Relaxed structures: amorphous Si78B12Al10 oxynitride with 20% N

A learned potential made each cell by melting and quenching, and DFT then relaxed it at 0 K.

A cell of the glass, with its volume free (Al4B4N12O50Si28), relaxed in r2SCAN+rVV10:
98
Lattice="10.8912 0 0 0 10.8912 0 0 0 10.8912" pbc="T T T"
Al 9.383 2.26 0.033
Si 3.072 0.925 0.216
O 5.181 5.14 0.262
Si 5.398 9.793 0.254
N 8.978 7.182 0.438
O 10.805 9.467 0.443
B 8.041 4.656 0.692
O 8.74 3.58 0.957
O 9.825 1.025 1.24
B 7.862 6.933 1.363
Al 10.231 7.933 1.555
Si 10.219 10.497 1.639
N 7.411 5.606 1.666
O 3.197 0.669 1.809
Si 5.7 5.413 1.784
O 7.318 8.042 1.984
N 5.306 9.764 1.967
O 5.034 6.822 2.269
O 0.534 7.149 2.488
Si 5.814 8.22 2.607
Si 4.463 0.185 2.739
O 5.401 4.123 2.727
N 9.945 9.482 2.893
O 5.258 1.524 3.146
O 7.572 2.523 3.176
O 10.076 3.362 3.322
O 2.165 8.646 3.383
O 1.737 2.63 3.526
Si 6.028 2.877 3.557
B 1.159 7.717 3.555
Si 8.941 2.417 3.993
O 9.593 0.916 4.085
Si 0.566 3.531 4.125
O 3.893 10.497 4.111
O 5.865 8.242 4.203
Si 9.386 10.233 4.425
O 7.778 10.025 4.515
O 0.757 5.019 4.642
Si 2.632 9.616 4.614
Al 1.859 1.514 4.884
O 0.82 7.5 4.885
O 1.488 10.717 4.912
O 6.081 3.278 5.14
Si 6.821 8.971 5.275
O 0.427 2.573 5.581
N 8.737 2.946 5.613
Si 0.415 6.184 5.741
O 3.127 2.02 5.873
O 3.223 8.762 5.864
O 7.773 7.911 5.99
O 9.937 9.878 5.963
O 9.739 6.276 6.143
Si 7.286 3.683 6.165
O 5.763 9.709 6.246
O 7.39 5.295 6.301
Si 10.044 2.607 6.665
Si 8.264 6.585 6.743
Si 4.527 8.824 6.825
O 5.231 7.344 7.044
N 1.15 5.835 7.221
O 10.002 1.166 7.377
Si 3.114 2.507 7.377
Si 9.943 10.446 7.514
O 7.141 3.067 7.631
O 3.571 4.034 7.569
O 10.192 3.81 7.748
Al 2.674 5.387 8.14
B 4.928 6.538 8.116
O 3.979 1.455 8.2
O 1.661 2.288 8.162
O 8.282 6.942 8.342
N 4.094 9.509 8.325
N 6.319 0.56 8.448
Si 0.191 5.03 8.356
O 8.647 9.98 8.388
O 5.756 5.546 8.513
O 0.266 9.951 8.541
Si 4.713 0.178 8.76
N 3.653 6.757 8.767
Si 6.862 2.14 8.917
O 1.513 4.513 9.328
O 10.291 5.879 9.443
Si 7.607 10.797 9.355
Si 3.559 8.28 9.46
Si 1.47 2.859 9.682
N 8.176 1.465 9.814
O 5.879 3.109 9.784
Si 8.777 6.342 9.8
Si 6.093 4.723 9.863
O 2.012 8.531 9.978
Si 0.987 9.764 9.974
N 7.746 5.04 10.17
O 0.038 2.614 10.266
O 1.711 0.185 10.529
N 4.48 0.201 10.484
O 6.93 9.836 10.519
O 2.721 2.456 10.658
O 4.661 8.404 10.669

A cell of the glass, with its volume free (Al4B5N13O52Si29), relaxed in r2SCAN+rVV10:
103
Lattice="11.1484 0 0 0 11.1484 0 0 0 11.1484" pbc="T T T"
Si 9.903 9.03 0.134
O 9.796 7.407 0.308
O 0.345 9.312 0.295
Si 7.542 5.38 0.724
Si 1.27 10.572 0.657
N 3.01 10.607 0.741
Si 10.304 5.989 0.909
O 9.087 4.956 1.058
O 2.178 6.422 1.1
O 8.962 9.879 1.198
Si 3.28 5.223 1.29
O 7.273 6.851 1.369
O 6.652 4.264 1.46
O 4.56 5.958 1.925
O 2.911 3.912 2.157
O 11.071 6.116 2.291
B 6.523 3.339 2.435
N 1.107 10.824 2.376
O 5.321 2.702 2.478
Si 2.85 10.901 2.46
O 3.253 1.275 2.599
Si 8.47 10.101 2.76
Si 3.762 2.743 2.867
O 10.761 8.63 2.869
O 7.382 0.153 3.037
Si 7.319 7.158 2.968
B 4.986 6.092 3.221
O 7.934 8.631 3.268
N 7.528 2.988 3.432
Si 0.295 7.263 3.352
O 5.799 7.146 3.531
O 1.844 7.555 3.541
Si 0.077 10.066 3.486
O 8.066 5.819 3.584
O 3.403 9.969 3.634
O 9.741 10.691 3.65
Si 7.19 1.375 4.146
Si 8.459 4.312 4.144
O 4.658 5.127 4.133
O 10.119 4.246 4.192
O 3.523 2.866 4.461
Al 2.515 8.793 4.54
O 10.646 6.818 4.717
O 5.667 1.206 4.791
O 0.846 9.742 4.978
O 1.477 5.323 5.147
Si 10.98 5.29 5.156
O 8.342 1.153 5.277
Si 4.446 2.069 5.521
O 0.123 0.937 5.739
O 8.04 4.281 5.707
Si 4.97 4.893 5.738
O 6.275 5.834 5.947
N 3.124 7.814 5.919
Si 2.412 6.241 6.171
Si 9.574 0.997 6.297
N 5.288 3.319 6.337
B 7.465 5.275 6.449
N 3.118 1.285 6.469
Si 1.415 1.603 6.635
O 10.461 4.981 6.645
O 3.667 5.316 6.571
Al 0.191 10.174 6.732
O 4.272 10.051 7.006
O 9.583 2.391 7.087
O 0.932 3.086 7.059
Si 4.035 8.449 7.246
N 9.639 10.717 7.192
Si 10.557 3.608 7.457
O 1.495 6.417 7.504
O 5.385 7.73 7.64
Si 3.983 0.326 7.698
N 7.907 5.793 7.666
Al 7.013 7.333 7.731
O 5.39 1.163 7.776
O 0.632 8.91 7.801
O 1.03 0.594 7.929
Si 5.627 2.8 7.947
O 7.925 8.741 7.888
Si 1.58 7.774 8.406
Si 8.733 9.98 8.448
O 7.062 3.131 8.535
O 3.084 8.335 8.56
O 4.437 3.354 8.907
Al 8.024 4.524 8.927
N 9.952 3.976 9.034
O 7.67 11.096 9.1
N 3.241 0.27 9.246
Si 1.711 0.995 9.392
O 1.905 2.621 9.49
O 9.535 9.489 9.782
O 1.303 7.175 9.883
B 6.644 11.12 9.894
B 10.687 4.483 9.993
Si 3.349 3.208 10.081
O 7.38 5.341 10.306
O 0.836 0.528 10.659
N 5.645 11.12 10.705
Si 4.04 0.38 10.809
N 3.06 4.763 10.753
Si 1.745 5.915 10.762
N 0.206 5.12 10.961
O 3.846 2.034 11.121

A cell of the glass, with its volume free (Al3B4N13O49Si29), relaxed in r2SCAN+rVV10:
98
Lattice="10.9814 0 0 0 10.9814 0 0 0 10.9814" pbc="T T T"
Si 5.075 7.436 0.026
Si 10.317 3.306 0.106
B 7.671 7.607 0.05
B 6.388 0.879 0.222
O 9.307 2.067 0.533
O 0.932 3.315 0.505
O 10.185 10.016 0.62
N 7.334 0.14 0.874
O 9.622 4.567 0.87
O 5.701 8.801 0.863
O 2.229 9.641 0.95
Si 8.086 5.107 1.043
N 4.459 6.263 1.005
Si 2.345 0.285 1.211
N 7.995 6.808 1.227
Si 3.957 4.735 1.31
O 0.851 0.768 1.541
Si 8.392 1.3 1.671
Si 6.619 9.791 1.746
B 1.256 3.647 1.794
Si 10.689 10.686 2.002
O 4.999 3.749 2.172
N 2.341 4.557 2.153
O 1.417 7.181 2.272
Si 1.825 8.745 2.282
O 7.465 4.607 2.447
O 3.341 0.522 2.468
O 7.295 2.145 2.505
O 7.901 9.121 2.474
O 9.451 0.52 2.644
O 0.335 3.122 2.681
Si 8.078 7.532 2.751
Si 6.404 3.464 2.911
O 0.501 9.556 2.874
O 5.66 10.381 2.915
Si 1.746 5.807 3.147
N 3.266 8.895 3.194
O 9.498 7.229 3.428
Si 4.129 10.399 3.381
O 6.842 7.154 3.723
N 0.352 5.285 4.058
Si 10.913 3.62 4.158
O 2.917 6.311 4.217
O 6.05 3.367 4.489
Si 3.448 7.787 4.466
Si 10.283 6.512 4.646
O 9.416 3.37 4.695
O 4.174 10.714 5
O 0.828 2.618 5.096
Si 6.314 7.191 5.236
O 0.269 7.55 5.347
N 4.885 8.097 5.342
O 6.073 5.663 5.661
O 9.114 6.001 5.666
O 2.634 8.696 5.684
Si 6.198 4.076 5.942
Si 4.125 9.483 6.053
O 0.197 10.32 6.113
O 3.169 2.208 6.186
Al 0.943 8.796 6.221
Si 9.117 3.004 6.313
O 7.385 7.838 6.281
Si 1.598 2.499 6.458
O 7.578 3.518 6.559
N 9.402 1.459 6.763
Si 8.421 6.761 6.914
O 4.974 3.87 7.041
Si 10.552 0.421 7.135
O 10.205 4.048 7.073
Si 3.59 3.168 7.466
N 1.853 3.826 7.53
O 1.107 1.273 7.567
O 4.071 9.795 7.6
O 9.602 7.523 7.736
O 7.568 5.763 7.908
O 1.44 8.521 7.967
Si 0.319 4.266 8.255
O 10.482 10.544 8.571
N 3.619 2.145 8.795
O 0.423 5.826 8.759
Al 3.141 8.963 8.808
Al 2.231 1.03 9.029
Si 10.274 6.926 9.109
Si 0.556 9.442 9.056
O 1.966 10.291 9.412
O 10.578 3.395 9.474
Si 7.477 5.848 9.522
O 9.064 6.201 9.86
O 3.985 8.051 9.927
N 10.772 8.299 10.036
N 6.595 7.159 10.124
Si 4.065 2.333 10.404
O 7.309 4.626 10.617
O 8.428 8.707 10.727
N 5.5 1.656 10.759
O 2.804 1.184 10.887
B 9.746 8.983 10.85
O 3.721 3.784 10.954

A cell of the glass, with its volume free (Al4B4N12O50Si28), relaxed in r2SCAN+rVV10:
98
Lattice="10.9973 0 0 0 10.9973 0 0 0 10.9973" pbc="T T T"
O 9.326 3.307 0.012
N 7.875 5.555 0.049
O 2.601 4.83 0.058
O 9.834 7.684 0.139
O 7.847 9.608 0.283
Si 1.344 0.877 0.465
Si 1.778 6.093 0.613
O 4.814 8.987 0.562
N 5.5 0.771 0.722
N 2.873 1.478 0.708
Si 8.848 10.794 0.663
Al 9.118 6.37 1.039
O 6.942 3.164 1.131
Al 4.439 7.371 1.149
O 2.712 7.121 1.372
O 0.522 5.478 1.482
Si 5.074 10.23 1.517
Si 6.581 1.683 1.609
O 10.026 10.292 1.624
O 8.05 0.779 1.722
N 1.2 0.566 2.238
Si 2.937 0.888 2.302
O 3.73 10.471 2.432
O 5.437 7.1 2.531
N 9.322 5.87 2.739
O 6.211 9.857 2.667
Si 10.787 10.956 2.932
Si 10.869 5.21 2.953
N 6.608 1.629 3.334
O 3.748 1.85 3.344
O 10.657 3.679 3.428
Si 8.081 0.769 3.51
N 9.757 1.2 3.62
B 6.639 9.513 3.912
O 0.73 5.946 4.143
Si 5.691 6.891 4.065
O 10.706 9.834 4.133
Si 5.152 1.894 4.194
Si 8.629 6.342 4.21
O 8.907 7.927 4.244
N 7.901 10.268 4.314
O 7.068 6.036 4.368
Si 10.503 2.47 4.502
O 5.296 3.412 4.648
O 4.517 5.992 4.761
N 5.992 8.483 4.756
Si 9.299 9.349 4.829
O 1.002 2.324 5.138
O 5.149 0.683 5.29
Si 4.492 4.521 5.483
O 9.498 5.755 5.48
O 2.959 4.011 5.589
Si 0.125 5.91 5.658
O 9.591 2.61 5.821
B 4.178 0.103 6.065
Si 1.644 3.371 6.235
O 3.106 0.84 6.444
O 0.463 7.348 6.396
Si 5.547 8.81 6.371
O 0.653 4.65 6.503
O 4.269 9.808 6.469
N 9.473 9.21 6.579
O 7.47 2.989 7.03
N 5.216 4.644 6.971
O 6.758 9.582 7.112
Si 8.824 2.188 7.181
O 5.083 7.488 7.188
O 8.496 0.591 7.26
Si 10.51 8.167 7.405
Si 8.242 10.031 7.498
O 1.83 2.61 7.664
Si 2.528 1.158 7.927
Si 4.974 6.031 7.856
Al 6.527 3.956 8.059
O 1.346 0.016 8.233
O 9.79 2.456 8.489
O 9.98 7.085 8.52
O 6.414 5.751 8.736
O 3.708 5.766 8.831
O 0.318 8.957 8.874
O 3.657 1.075 9.038
O 8.452 9.517 9.02
B 0.986 10.225 9.253
O 7.169 3.348 9.551
Si 10.785 7.566 9.865
O 6.986 7.881 9.964
Si 9.941 2.146 10.067
O 4.556 3.445 10.097
B 7.736 8.979 10.069
Si 4.015 4.954 10.268
Si 6.576 6.351 10.302
O 1.103 6.785 10.268
O 9.204 0.714 10.398
Al 4.24 1.759 10.555
O 0.448 1.932 10.609
O 1.107 10.447 10.578
Si 7.784 3.862 10.92
N 5.078 6.08 10.994

A cell of the glass, with its volume free (Al4B5N13O52Si29), relaxed in r2SCAN+rVV10:
103
Lattice="11.041 0 0 0 11.041 0 0 0 11.041" pbc="T T T"
Si 6.723 3.409 0.002
O 4.511 6.145 0.136
N 7.577 10.76 0.362
Si 6.448 9.424 0.534
N 3.423 3.224 0.748
O 10.625 6.657 0.837
O 7.381 8.144 1.037
N 10.25 0.261 1.107
Al 4.416 4.751 1.123
O 6.106 4.17 1.284
O 5.471 9.83 1.729
Si 8.661 11 1.726
O 3.848 0.814 1.816
N 1.223 1.63 1.922
Si 2.784 2.058 1.923
B 0.214 0.748 2.133
O 2.41 7.431 2.168
Si 10.584 6.876 2.43
O 8.161 1.299 2.582
Si 7.888 8.129 2.568
O 3.614 5.235 2.747
Si 4.431 10.625 2.656
O 11.022 8.403 2.845
N 8.7 9.628 2.792
N 8.907 6.703 3
O 3.2 9.603 2.968
B 2.848 8.336 3.149
O 8.283 3.898 3.303
O 3.306 2.676 3.413
N 0.547 5.822 3.399
Si 2.251 6.276 3.369
N 10.911 0.142 3.517
O 6.54 8.046 3.476
Si 10.229 9.611 3.61
Si 8.203 2.321 3.811
Si 3.698 4.081 3.947
Si 8.284 5.395 3.925
O 5.174 0.023 4.01
N 2.828 7.557 4.406
O 6.858 2.219 4.741
O 2.495 4.903 4.74
O 6.944 5.865 4.67
O 9.489 2.075 4.792
O 5.011 4.131 4.846
Si 10.86 1.178 4.867
Al 11.016 5.077 4.959
Si 6.58 7.447 4.967
O 1.044 2.281 5.23
O 10.049 9.182 5.167
O 9.263 5 5.373
O 2.932 0.391 5.503
Al 4.64 0.335 5.594
Si 5.997 3.176 5.707
O 5.199 7.622 5.719
O 7.787 8.094 5.763
Si 3.605 7.659 5.91
O 0.262 0.325 6.254
Si 1.728 1.095 6.266
Si 2.29 5.119 6.403
Si 8.952 9.054 6.352
O 0.705 5.233 6.49
O 4.921 2.199 6.555
O 7.004 4.03 6.613
O 8.291 10.519 6.694
O 3.177 6.36 6.799
O 5.608 10.696 6.807
O 2.987 3.828 6.933
O 3.227 8.836 6.946
Si 8.461 4.651 6.968
O 8.349 6.097 7.635
Si 6.95 10.561 7.636
Si 3.683 2.619 7.683
N 9.536 8.279 7.728
N 2.428 1.478 7.801
O 9.243 3.67 7.953
O 1.037 8.03 8.244
B 9.167 6.987 8.289
O 7.001 9.091 8.325
Si 2.523 8.602 8.405
O 6.99 0.679 8.795
O 5.694 7.075 8.771
Si 10.683 8.331 9.002
O 2.42 10.058 9.019
O 4.221 3.15 9.082
B 6.17 8.345 9.064
Si 2.261 0.568 9.26
O 3.219 7.6 9.445
O 9.407 0.566 9.566
N 9.907 6.892 9.552
Al 8.834 3.843 9.662
O 7.176 4.419 9.88
O 0.87 0.87 9.99
Si 7.909 0.816 10.128
Si 4.662 7.272 10.084
O 10.813 9.506 10.088
O 3.503 0.948 10.196
N 5.55 8.781 10.304
Si 10.629 0.036 10.499
Si 4.161 2.364 10.547
O 8.149 2.4 10.734
O 9.881 4.719 10.699
B 10.122 6.047 10.716
O 5.75 2.129 10.793

A cell of the glass, with its volume free (Al3B4N13O51Si30), relaxed in r2SCAN+rVV10:
101
Lattice="11.4674 0 0 0 11.4674 0 0 0 11.4674" pbc="T T T"
Si 7.069 1.473 0.024
Al 11.145 2.939 0.14
O 3.128 8.142 0.135
O 10.265 6.636 0.236
O 5.504 4.24 0.301
O 7.366 8.897 0.504
O 7.172 0.051 0.727
O 7.862 5.548 0.682
Si 6.353 10.117 0.73
Al 6.871 7.26 0.816
O 0.469 8.601 0.792
O 7.527 2.74 0.959
Si 6.865 4.211 1.179
Si 11.072 7.38 1.407
O 11.178 2.468 1.78
O 5.615 9.964 2.166
O 0.601 6.453 2.278
O 9.829 7.918 2.351
N 6.478 7.368 2.632
N 6.64 4.598 2.782
Si 10.66 2.884 3.218
O 2.056 4.387 3.273
Si 5.841 8.818 3.274
O 9.084 2.523 3.377
O 10.862 4.499 3.419
Si 0.762 5.371 3.5
Si 6.94 6.083 3.6
O 7.896 0.214 3.906
Si 9.652 7.718 3.921
O 4.379 8.458 3.876
O 2.996 1.764 4.047
O 8.513 6.588 4.218
Si 2.867 3.399 4.305
Si 6.005 3.973 4.295
O 6.909 9.502 4.329
Si 8.146 1.752 4.433
O 0.014 2.156 4.416
O 4.395 3.898 4.361
O 6.715 2.542 4.599
B 7.103 10.839 4.645
O 1.841 8.494 4.778
O 0.803 6.171 4.912
N 10.56 8.339 5.041
Si 3.361 8.946 5.021
N 6.53 5.385 5.118
Si 3.112 0.799 5.39
N 3.535 10.618 5.412
Si 0.572 7.716 5.467
O 1.939 3.505 5.663
O 6.521 11.374 5.737
Si 0.785 2.34 5.836
O 8.895 1.722 5.876
O 9.27 4.332 5.867
Al 8.165 5.64 5.892
O 1.656 1.001 6.134
O 4.365 1.452 6.264
N 3.954 8.451 6.576
Si 9.528 2.99 6.686
Si 5.654 0.651 6.857
O 11.12 2.703 6.949
O 0.665 7.792 7.103
Si 3.872 10.094 7.076
O 8.421 6.696 7.166
O 6.596 1.593 7.728
O 5.092 10.897 7.772
Si 4.098 7.41 7.89
O 2.549 10.417 7.881
O 8.72 3.122 8.1
O 2.853 6.378 8.121
O 5.48 6.555 8.164
Si 0.092 8.35 8.516
Si 8.643 7.199 8.645
Si 7.4 2.492 8.775
O 10.015 8.018 8.761
O 0.185 9.954 8.752
O 1.306 0.861 9.104
O 7.385 8.114 9.127
Si 1.565 10.754 9.081
N 4.462 8.473 9.233
O 6.322 3.555 9.378
Si 2.013 6.264 9.497
Si 5.911 7.509 9.458
O 8.742 5.934 9.692
N 1.1 7.66 9.753
B 0.69 1.66 10.01
N 8.085 1.534 10.078
O 3.619 3.277 10.087
B 9.453 1.424 10.17
N 10.723 1.441 10.404
B 2.307 3.696 10.424
Si 5.144 3.261 10.507
N 1.974 5.062 10.511
N 2.277 10.086 10.483
Si 3.848 9.294 10.597
N 1.239 2.76 10.681
O 5.885 6.881 10.926
O 5.552 1.742 10.995
Si 9.266 5.506 11.143
Si 1.618 8.615 11.119
O 5.099 10.146 11.157
O 9.888 4.074 11.26
